Relaxed crystal structures

Rb2Ce3O6 (C2/m), relaxed in r2SCAN:
{"group": "C2/m", "cell": {"a": 6.281, "b": 10.868, "c": 6.913, "beta": 107.5}, "sites": [["Rb", "4g", 0, 0.1673, 0], ["Ce", "2c", 0, 0, 0.5], ["Ce", "4h", 0, 0.3345, 0.5], ["O", "4i", 0.2696, 0, 0.3343], ["O", "8j", 0.2172, 0.1712, 0.6661]]}
